Relaxed structures: P63mc InN(0001)A on P-31m InSiTe3(0001)

4 cells of InN(0001)A on 1 of InSiTe3(0001), with [2-1-10] along [11-20]; the film is strained by +0.0% and +0.0% in the plane and +0.0% along its normal. The learned potential PET-MAD placed the film on the substrate, for up to three pairs of terminations. DFT then relaxed up to 6 Å on each side of the interface, with the rest of the substrate held and the rest of the film rigid, and the same atoms of each slab alone.

The interface (40 In, 32 N, 8 Si and 24 Te atoms), relaxed in r2SCAN+rVV10:
104
Lattice="7.0799 0 0 -3.54 6.1314 0 0 0 64" pbc="T T F"
Te 1.199 2.07 7.692
Te 4.736 4.049 7.689
Te 1.137 6.126 7.691
Si 3.537 6.126 8.43
In 3.541 2.046 9.581
In 0.002 4.087 9.58
Si 0 0 10.729
Te 2.398 0 11.47
Te -1.199 2.077 11.47
Te 2.341 4.055 11.47
Te 4.682 0 14.88
Te 1.199 2.077 14.88
Te -2.341 4.055 14.88
Si 0 0 15.622
In 3.54 2.044 16.778
In 0 4.088 16.778
Si 0 0 17.934
Te 2.398 0 18.676
Te -1.199 2.077 18.676
Te 2.341 4.055 18.676
Te 4.682 0 22.086
Te 1.199 2.077 22.086
Te -2.341 4.055 22.086
Si 0 0 22.828
In 3.54 2.044 23.984
In 0 4.088 23.984
Si 0 0 25.14
Te 2.398 0 25.882
Te -1.199 2.077 25.882
Te 2.341 4.055 25.882
Te 4.616 4.148 29.12
Te 4.703 0.028 29.211
Te 0.981 2.053 29.205
Si 3.488 6.11 30.202
In 3.387 2.126 30.801
In -0.147 4.192 30.997
Si 3.329 5.877 32.559
Te 5.726 2.006 32.979
Te 2.046 3.758 32.956
Te 2.878 0.238 33.268
N -2.478 5.463 33.592
In 2.586 2.097 35.685
In -2.772 5.193 35.726
In 0.763 5.187 35.701
In -0.978 2.121 35.825
N 0.808 1.114 36.417
N -0.998 4.177 36.41
N 2.542 4.159 36.385
N 4.339 1.088 36.457
In 0.798 1.117 38.602
In 4.327 1.106 38.625
In -0.986 4.184 38.603
In 2.555 4.177 38.581
N -0.977 2.138 39.261
N 2.561 2.141 39.269
N -2.759 5.202 39.259
N 0.788 5.191 39.267
In -0.982 2.136 41.444
In 2.558 2.136 41.444
In -2.752 5.202 41.444
In 0.788 5.202 41.444
N 0.788 1.114 42.138
N 4.328 1.114 42.138
N -0.982 4.18 42.138
N 2.558 4.18 42.138
In 0.788 1.114 44.306
In 4.328 1.114 44.306
In -0.982 4.18 44.306
In 2.558 4.18 44.306
N -0.982 2.136 45
N 2.558 2.136 45
N -2.752 5.202 45
N 0.788 5.202 45
In -0.982 2.136 47.168
In 2.558 2.136 47.168
In -2.752 5.202 47.168
In 0.788 5.202 47.168
N 0.788 1.114 47.862
N 4.328 1.114 47.862
N -0.982 4.18 47.862
N 2.558 4.18 47.862
In 0.788 1.114 50.029
In 4.328 1.114 50.029
In -0.982 4.18 50.029
In 2.558 4.18 50.029
N -0.982 2.136 50.724
N 2.558 2.136 50.724
N -2.752 5.202 50.724
N 0.788 5.202 50.724
In -1 2.124 52.89
In 2.577 2.123 52.89
In -2.752 5.199 52.872
In 0.789 5.222 52.889
N 4.329 1.112 53.541
N 0.788 1.096 53.571
N -0.994 4.187 53.571
N 2.572 4.187 53.571
In 0.786 1.329 55.726
In -0.784 4.065 55.725
In 2.364 4.061 55.726
In 4.331 1.109 55.762
N -1.012 2.115 56.342
N 2.589 2.109 56.34
N 0.791 5.233 56.348

The strained slab of P63mc InN(0001)A alone (32 In and 32 N atoms), relaxed in r2SCAN+rVV10:
64
Lattice="7.0799 0 0 -3.54 6.1314 0 0 0 35.84" pbc="T T F"
N 2.535 0.087 6.922
In 2.535 1.949 8.096
In -2.617 5.288 8.096
In 0.608 5.287 8.096
N 2.535 4.175 8.577
In -1.005 2.131 8.73
N 0.757 1.114 9.053
N 4.313 1.113 9.053
N -1.005 4.165 9.053
In 2.535 4.174 10.904
In 0.787 1.095 11.2
In 4.282 1.095 11.2
In -1.006 4.2 11.2
N -1.006 2.13 11.824
N 2.534 2.184 11.798
N -2.822 5.169 11.798
N 0.811 5.168 11.798
In -1.006 2.13 13.976
In 2.534 2.13 13.976
In -2.776 5.195 13.976
In 0.764 5.195 13.976
N 0.764 1.108 14.67
N 4.304 1.108 14.67
N -1.006 4.173 14.67
N 2.534 4.173 14.67
In 0.764 1.108 16.838
In 4.304 1.108 16.838
In -1.006 4.173 16.838
In 2.534 4.173 16.838
N -1.006 2.13 17.532
N 2.534 2.13 17.532
N -2.776 5.195 17.532
N 0.764 5.195 17.532
In -1.006 2.13 19.7
In 2.534 2.13 19.7
In -2.776 5.195 19.7
In 0.764 5.195 19.7
N 0.764 1.108 20.394
N 4.304 1.108 20.394
N -1.006 4.173 20.394
N 2.534 4.173 20.394
In 0.764 1.108 22.561
In 4.304 1.108 22.561
In -1.006 4.173 22.561
In 2.534 4.173 22.561
N -1.006 2.13 23.256
N 2.534 2.13 23.256
N -2.776 5.195 23.256
N 0.764 5.195 23.256
In -1.024 2.117 25.422
In 2.553 2.117 25.422
In -2.776 5.193 25.404
In 0.765 5.215 25.421
N 0.764 1.09 26.102
N 4.305 1.106 26.073
N -1.018 4.181 26.102
N 2.549 4.18 26.103
In 4.308 1.103 28.294
In 0.762 1.323 28.258
In -0.808 4.059 28.257
In 2.34 4.054 28.258
N -1.036 2.109 28.874
N 2.565 2.103 28.872
N 0.768 5.227 28.88

The interface (40 In, 32 N, 8 Si and 24 Te atoms), relaxed in r2SCAN+rVV10:
104
Lattice="7.0799 0 0 -3.54 6.1314 0 0 0 64" pbc="T T F"
Te 1.199 2.07 6.561
Te 4.736 4.049 6.559
Te 1.137 6.126 6.561
Si 3.537 6.126 7.3
In 3.541 2.046 8.45
In 0.002 4.087 8.45
Si 0 0 9.599
Te 2.398 0 10.339
Te -1.199 2.077 10.339
Te 2.341 4.055 10.339
Te 4.682 0 13.75
Te 1.199 2.077 13.75
Te -2.341 4.055 13.75
Si 0 0 14.492
In 3.54 2.044 15.648
In 0 4.088 15.648
Si 0 0 16.803
Te 2.398 0 17.546
Te -1.199 2.077 17.546
Te 2.341 4.055 17.546
Te 4.682 0 20.956
Te 1.199 2.077 20.956
Te -2.341 4.055 20.956
Si 0 0 21.698
In 3.54 2.044 22.854
In 0 4.088 22.854
Si 0 0 24.01
Te 2.398 0 24.752
Te -1.199 2.077 24.752
Te 2.341 4.055 24.752
Te 4.682 0.033 28.026
Te 1.133 2.089 28.012
Te 4.697 4.095 28.113
Si 7.043 0.037 28.851
In 3.434 2.039 29.872
In 0.04 4.147 29.894
Si 7.028 0.076 31.165
Te 5.826 2.168 31.822
Te 2.348 0.12 31.875
Te 2.284 4.131 31.891
In 2.623 1.433 34.836
In 6.108 1.627 34.821
In 1.003 4.633 34.828
N 0.883 2.56 35.276
N 4.314 2.564 35.281
N -0.819 5.539 35.284
N 2.705 5.726 35.271
In 4.383 2.594 37.428
In -0.896 5.576 37.431
In 2.697 5.643 37.421
In 0.88 2.559 37.524
N 2.642 1.507 38.135
N 6.168 1.561 38.134
N 0.915 4.611 38.135
N 4.42 4.606 38.168
In 2.651 1.539 40.31
In 6.191 1.539 40.31
In 0.881 4.605 40.31
In 4.421 4.605 40.31
N 0.881 2.561 41.005
N 4.421 2.561 41.005
N -0.889 5.627 41.005
N 2.651 5.627 41.005
In 0.881 2.561 43.172
In 4.421 2.561 43.172
In -0.889 5.627 43.172
In 2.651 5.627 43.172
N 2.651 1.539 43.866
N 6.191 1.539 43.866
N 0.881 4.605 43.866
N 4.421 4.605 43.866
In 2.651 1.539 46.034
In 6.191 1.539 46.034
In 0.881 4.605 46.034
In 4.421 4.605 46.034
N 0.881 2.561 46.728
N 4.421 2.561 46.728
N -0.889 5.627 46.728
N 2.651 5.627 46.728
In 0.881 2.561 48.896
In 4.421 2.561 48.896
In -0.889 5.627 48.896
In 2.651 5.627 48.896
N 2.651 1.539 49.59
N 6.191 1.539 49.59
N 0.881 4.605 49.59
N 4.421 4.605 49.59
In 4.421 4.603 51.748
In -0.885 1.54 51.778
In 2.647 1.54 51.778
In 0.881 4.6 51.778
N 0.881 2.561 52.413
N 4.421 2.57 52.396
N -0.898 5.621 52.397
N 2.66 5.621 52.394
In 4.421 2.544 54.596
In -0.879 5.63 54.599
In 2.639 5.63 54.594
In 0.881 2.557 54.653
N 2.65 1.537 55.067
N 6.191 1.535 55.062
N 0.88 4.6 55.062
N 4.42 4.601 55.275
In 4.409 4.599 57.466

The strained slab of P63mc InN(0001)A alone (32 In and 32 N atoms), relaxed in r2SCAN+rVV10:
64
Lattice="7.0799 0 0 -3.54 6.1314 0 0 0 35.84" pbc="T T F"
In 2.688 1.516 6.643
In 6.137 1.516 6.644
In 0.876 4.663 6.644
N 0.873 2.565 6.973
N 4.412 2.613 6.965
N -0.938 5.605 6.965
N 2.691 5.605 6.964
In 4.413 2.608 9.133
In -0.934 5.608 9.132
In 2.681 5.609 9.131
In 0.873 2.565 9.252
N 2.652 1.537 9.837
N 6.175 1.538 9.836
N 0.874 4.619 9.837
N 4.414 4.608 9.883
In 2.644 1.542 12.02
In 6.184 1.542 12.02
In 0.874 4.608 12.02
In 4.414 4.608 12.02
N 0.874 2.564 12.715
N 4.414 2.564 12.715
N -0.896 5.629 12.715
N 2.644 5.629 12.715
In 0.874 2.564 14.882
In 4.414 2.564 14.882
In -0.896 5.629 14.882
In 2.644 5.629 14.882
N 2.644 1.542 15.576
N 6.184 1.542 15.576
N 0.874 4.608 15.576
N 4.414 4.608 15.576
In 2.644 1.542 17.744
In 6.184 1.542 17.744
In 0.874 4.608 17.744
In 4.414 4.608 17.744
N 0.874 2.564 18.438
N 4.414 2.564 18.438
N -0.896 5.629 18.438
N 2.644 5.629 18.438
In 0.874 2.564 20.606
In 4.414 2.564 20.606
In -0.896 5.629 20.606
In 2.644 5.629 20.606
N 2.644 1.542 21.3
N 6.184 1.542 21.3
N 0.874 4.608 21.3
N 4.414 4.608 21.3
In 2.64 1.543 23.488
In 6.188 1.543 23.488
In 0.874 4.603 23.488
In 4.414 4.606 23.458
N 0.875 2.563 24.123
N 4.414 2.573 24.106
N -0.905 5.624 24.107
N 2.653 5.624 24.104
In 4.414 2.547 26.306
In -0.886 5.633 26.309
In 2.632 5.633 26.304
In 0.874 2.56 26.363
N 2.643 1.54 26.777
N 6.185 1.538 26.772
N 0.873 4.603 26.772
N 4.413 4.604 26.985
In 4.402 4.602 29.176
